Relaxed structures from a DFT study of Si on Ru's site in RuAl (Pm-3m)

They can include metastable forms and reference structures, such as a clean host or a free molecule. Learned potentials proposed many of the starting structures, and made any amorphous part.

A periodic cell (Al64Ru63Si), relaxed in PBEsol:
128
Lattice="11.9032 0 0 0 11.9032 0 0 0 11.9032" pbc="T T T"
Ru 2.892 0 -0.001
Ru 5.952 0 -0.001
Ru 9.013 0 -0.001
Ru 0 2.89 -0.001
Ru 2.971 2.971 -0.001
Ru 5.952 2.974 -0.001
Ru 8.933 2.971 -0.001
Ru 0.001 5.951 -0.001
Ru 2.974 5.952 -0.001
Ru 5.952 5.952 -0.001
Ru 8.93 5.952 -0.001
Ru 2.971 8.932 -0.001
Ru 5.952 8.929 -0.001
Ru 8.933 8.932 -0.001
Ru 0 9.013 -0.001
Al 1.548 1.547 1.546
Al 4.463 1.481 1.481
Al 7.442 1.481 1.481
Al 10.356 1.547 1.547
Al 1.482 4.462 1.48
Al 4.464 4.464 1.481
Al 7.44 4.464 1.481
Al 10.422 4.462 1.481
Al 1.482 7.441 1.48
Al 4.464 7.439 1.481
Al 7.44 7.439 1.481
Al 10.422 7.441 1.481
Al 1.547 10.357 1.546
Al 4.463 10.422 1.481
Al 7.442 10.422 1.481
Al 10.357 10.356 1.547
Ru 0 0 2.89
Ru 2.971 0 2.97
Ru 5.952 0 2.973
Ru 8.933 0 2.97
Ru 0.001 2.971 2.97
Ru 2.996 2.995 2.995
Ru 5.952 2.975 2.974
Ru 8.908 2.996 2.995
Ru 0.001 5.951 2.973
Ru 2.975 5.952 2.974
Ru 5.952 5.952 2.972
Ru 8.929 5.952 2.974
Ru 0.001 8.932 2.97
Ru 2.996 8.908 2.995
Ru 5.952 8.929 2.974
Ru 8.908 8.908 2.995
Al 1.482 1.481 4.461
Al 4.464 1.482 4.463
Al 7.44 1.482 4.463
Al 10.422 1.481 4.461
Al 1.482 4.464 4.463
Al 4.469 4.469 4.468
Al 7.435 4.469 4.468
Al 10.422 4.464 4.463
Al 1.482 7.439 4.463
Al 4.469 7.434 4.468
Al 7.435 7.434 4.468
Al 10.422 7.439 4.463
Al 1.482 10.422 4.461
Al 4.464 10.422 4.463
Al 7.44 10.422 4.463
Al 10.422 10.422 4.461
Ru 0.001 0 5.951
Ru 2.974 0 5.951
Ru 5.952 0 5.951
Ru 8.93 0 5.951
Ru 0.001 2.974 5.951
Ru 2.975 2.975 5.951
Ru 5.952 2.973 5.951
Ru 8.929 2.975 5.951
Ru 0.001 5.952 5.951
Ru 2.974 5.952 5.951
Ru 5.952 5.952 5.951
Ru 8.931 5.952 5.951
Ru 0.001 8.929 5.951
Ru 2.975 8.929 5.951
Ru 5.952 8.93 5.951
Ru 8.929 8.929 5.951
Al 1.482 1.481 7.44
Al 4.464 1.482 7.439
Al 7.44 1.482 7.438
Al 10.422 1.481 7.44
Al 1.482 4.464 7.439
Al 4.469 4.469 7.433
Al 7.435 4.469 7.433
Al 10.422 4.464 7.439
Al 1.482 7.439 7.439
Al 4.469 7.434 7.433
Al 7.435 7.434 7.433
Al 10.422 7.439 7.438
Al 1.482 10.422 7.44
Al 4.464 10.422 7.439
Al 7.44 10.421 7.438
Al 10.422 10.422 7.44
Ru 2.971 0 8.931
Ru 5.952 0 8.928
Ru 8.933 0 8.931
Ru 0.001 2.971 8.932
Ru 2.996 2.996 8.907
Ru 5.952 2.975 8.928
Ru 8.908 2.996 8.907
Ru 0.001 5.952 8.929
Ru 2.975 5.952 8.928
Ru 5.952 5.952 8.929
Ru 8.929 5.952 8.928
Ru 0.001 8.932 8.932
Ru 2.996 8.908 8.907
Ru 5.952 8.928 8.928
Ru 8.908 8.907 8.907
Ru 0 0 9.012
Al 1.548 1.547 10.355
Al 4.463 1.481 10.421
Al 7.442 1.481 10.421
Al 10.356 1.547 10.355
Al 1.482 4.462 10.421
Al 4.464 4.464 10.421
Al 7.44 4.464 10.421
Al 10.422 4.462 10.421
Al 1.482 7.441 10.421
Al 4.464 7.439 10.421
Al 7.44 7.439 10.421
Al 10.422 7.441 10.421
Al 1.548 10.356 10.355
Al 4.463 10.422 10.421
Al 7.442 10.422 10.421
Al 10.356 10.356 10.355
Si -0.001 0 11.901
